Relaxed structures: I4/mmm Na4OI2(001) on P42/ncm AuI(001)

4 cells of Na4OI2(001) on 5 of AuI(001), with [100] along [120]; the film is strained by +3.9% and +3.9% in the plane and −2.0% along its normal. The learned potential PET-MAD placed the film on the substrate, for up to three pairs of terminations. DFT then relaxed up to 6 Å on each side of the interface, with the rest of the substrate held and the rest of the film rigid, and the same atoms of each slab alone.

The interface (30 Au, 54 I, 48 Na and 12 O atoms), relaxed in r2SCAN+rVV10:
144
Lattice="4.2777 8.5554 0 -8.5554 4.2777 0 0 0 56" pbc="T T F"
I -4.277 2.143 7.084
I 0 2.143 7.084
I -4.277 6.42 7.084
I 0 6.42 7.084
I -4.277 10.698 7.084
Au -5.343 3.21 9.25
Au -1.066 3.21 9.25
Au -7.489 5.349 9.249
Au -3.212 5.349 9.249
Au 1.066 5.349 9.249
Au -5.343 7.488 9.25
Au -1.066 7.488 9.25
Au 3.212 7.488 9.25
Au -3.212 9.627 9.249
Au 1.066 9.627 9.249
I -6.417 4.278 11.41
I -2.139 4.278 11.41
I 2.139 4.278 11.41
I -2.139 8.555 11.41
I 2.139 8.555 11.41
I -4.278 2.139 14.117
I 0 2.139 14.117
I -4.278 6.417 14.117
I 0 6.417 14.117
I -4.278 10.694 14.117
Au -1.069 1.069 16.263
Au -3.208 3.208 16.263
Au 1.069 3.208 16.263
Au -5.347 5.347 16.263
Au -1.069 5.347 16.263
Au -3.208 7.486 16.263
Au 1.069 7.486 16.263
Au -5.347 9.625 16.263
Au -1.069 9.625 16.263
Au -3.208 11.764 16.263
I -6.417 4.278 18.409
I -2.139 4.278 18.409
I 2.139 4.278 18.409
I -2.139 8.555 18.409
I 2.139 8.555 18.409
I -0.009 2.14 21.131
I -4.296 2.16 21.146
I -4.269 6.389 21.147
I 0.035 6.371 21.063
I -4.32 10.731 21.062
Au 1.083 5.328 23.236
Au -1.067 7.473 23.167
Au 3.176 7.489 23.232
Au -3.221 9.627 23.167
Au -5.383 3.223 23.289
Au -1.053 3.218 23.29
Au -7.523 5.328 23.284
Au -3.191 5.324 23.295
Au -5.372 7.474 23.264
Au 1.08 9.623 23.261
I -2.146 8.547 25.294
I -6.43 4.315 25.449
I 2.113 8.526 25.413
I -6.407 8.569 25.416
I -2.156 4.222 25.457
I -0.079 2.089 28.761
I -4.357 4.222 28.869
I 2.051 6.37 28.865
Na -1.138 5.295 28.98
Na -5.436 7.419 28.987
I -2.23 8.503 28.971
Na 0.985 9.587 28.987
Na -3.308 11.714 28.98
Na -2.214 3.155 31.192
Na 0.981 4.217 31.191
Na -6.511 5.297 31.192
O -1.149 5.287 31.197
Na -3.296 6.354 31.207
O -5.441 7.429 31.199
Na -0.074 7.431 31.207
Na 3.126 8.514 31.191
Na -4.375 9.577 31.207
O 0.993 9.579 31.198
Na -1.153 10.653 31.207
O -3.299 11.721 31.196
Na -1.156 5.295 33.427
Na -5.433 7.434 33.427
Na 0.983 9.573 33.427
Na -3.295 11.712 33.427
I -0.084 2.088 33.532
I -4.362 4.227 33.532
I 2.054 6.365 33.532
I -2.223 8.504 33.532
I -1.154 5.298 36.597
I -5.432 7.436 36.597
I 0.984 9.575 36.597
I -3.293 11.714 36.597
Na -0.086 2.087 36.702
Na -4.364 4.226 36.702
Na 2.053 6.365 36.702
Na -2.225 8.504 36.702
O -0.086 2.088 38.924
Na -2.226 3.156 38.924
O -4.364 4.227 38.924
Na 0.985 4.226 38.924
Na -6.504 5.295 38.924
Na -3.293 6.365 38.924
O 2.053 6.366 38.924
Na -0.087 7.434 38.924
O -2.225 8.505 38.924
Na 3.123 8.504 38.924
Na -4.365 9.573 38.924
Na -1.154 10.643 38.924
Na -0.086 2.087 41.146
Na -4.364 4.226 41.146
Na 2.053 6.365 41.146
Na -2.225 8.504 41.146
I -1.154 5.296 41.251
I -5.432 7.435 41.251
I 0.985 9.574 41.251
I -3.293 11.713 41.251
I -0.085 2.089 44.316
I -4.363 4.228 44.316
I 2.054 6.367 44.316
I -2.224 8.506 44.316
Na -1.155 5.296 44.421
Na -5.433 7.435 44.421
Na 0.983 9.573 44.421
Na -3.294 11.712 44.421
Na -2.229 3.16 46.637
Na 0.994 4.23 46.64
Na -6.507 5.298 46.637
O -1.153 5.301 46.639
Na -3.284 6.369 46.64
O -5.431 7.439 46.639
Na -0.09 7.437 46.637
Na 3.133 8.508 46.64
Na -4.368 9.576 46.637
O 0.986 9.578 46.639
Na -1.145 10.647 46.64
O -3.292 11.717 46.639
Na -1.153 5.291 48.843
Na -5.431 7.43 48.843
Na 0.986 9.569 48.843
Na -3.292 11.707 48.843
I -0.088 2.086 48.985
I -4.366 4.225 48.985
I 2.051 6.364 48.985
I -2.227 8.503 48.985

The strained slab of I4/mmm Na4OI2(001) alone (24 I, 48 Na and 12 O atoms), relaxed in r2SCAN+rVV10:
84
Lattice="4.2777 8.5554 0 -8.5554 4.2777 0 0 0 33.6" pbc="T T F"
I -0.087 2.087 6.74
I -4.365 4.226 6.74
I 2.052 6.364 6.74
I -2.226 8.503 6.74
Na -1.156 5.293 6.881
Na -5.434 7.432 6.881
Na 0.983 9.57 6.881
Na -3.295 11.709 6.881
Na -2.225 3.157 9.088
Na 0.983 4.224 9.088
Na -6.503 5.296 9.088
O -1.155 5.296 9.085
Na -3.295 6.363 9.088
O -5.433 7.435 9.085
Na -0.086 7.435 9.088
Na 3.122 8.502 9.088
Na -4.364 9.574 9.088
O 0.984 9.574 9.085
Na -1.156 10.641 9.088
O -3.294 11.713 9.085
Na -1.157 5.295 11.303
Na -5.434 7.434 11.303
Na 0.982 9.572 11.303
Na -3.296 11.711 11.303
I -0.085 2.087 11.407
I -4.363 4.226 11.407
I 2.054 6.365 11.407
I -2.224 8.504 11.407
I -1.155 5.297 14.473
I -5.433 7.436 14.473
I 0.984 9.575 14.473
I -3.294 11.714 14.473
Na -0.087 2.087 14.578
Na -4.365 4.226 14.578
Na 2.052 6.365 14.578
Na -2.226 8.503 14.578
O -0.087 2.087 16.8
Na -2.227 3.156 16.799
O -4.365 4.226 16.8
Na 0.984 4.226 16.8
Na -6.505 5.295 16.799
Na -3.294 6.364 16.8
O 2.052 6.365 16.8
Na -0.088 7.434 16.799
O -2.226 8.504 16.8
Na 3.122 8.503 16.8
Na -4.366 9.572 16.799
Na -1.155 10.642 16.8
Na -0.087 2.086 19.022
Na -4.365 4.225 19.022
Na 2.052 6.364 19.022
Na -2.226 8.503 19.022
I -1.155 5.295 19.127
I -5.433 7.434 19.127
I 0.984 9.573 19.127
I -3.294 11.712 19.127
I -0.086 2.089 22.192
I -4.364 4.228 22.192
I 2.053 6.367 22.192
I -2.225 8.505 22.192
Na -1.156 5.295 22.297
Na -5.434 7.434 22.297
Na 0.982 9.573 22.297
Na -3.295 11.712 22.297
Na -2.23 3.159 24.512
Na 0.993 4.229 24.516
Na -6.508 5.298 24.512
O -1.154 5.3 24.514
Na -3.285 6.368 24.516
O -5.432 7.439 24.514
Na -0.091 7.437 24.512
Na 3.132 8.507 24.516
Na -4.369 9.575 24.512
O 0.985 9.578 24.514
Na -1.146 10.646 24.516
O -3.293 11.716 24.514
Na -1.154 5.29 26.718
Na -5.432 7.429 26.718
Na 0.985 9.568 26.718
Na -3.293 11.707 26.718
I -0.089 2.086 26.86
I -4.367 4.225 26.86
I 2.05 6.364 26.86
I -2.228 8.502 26.86
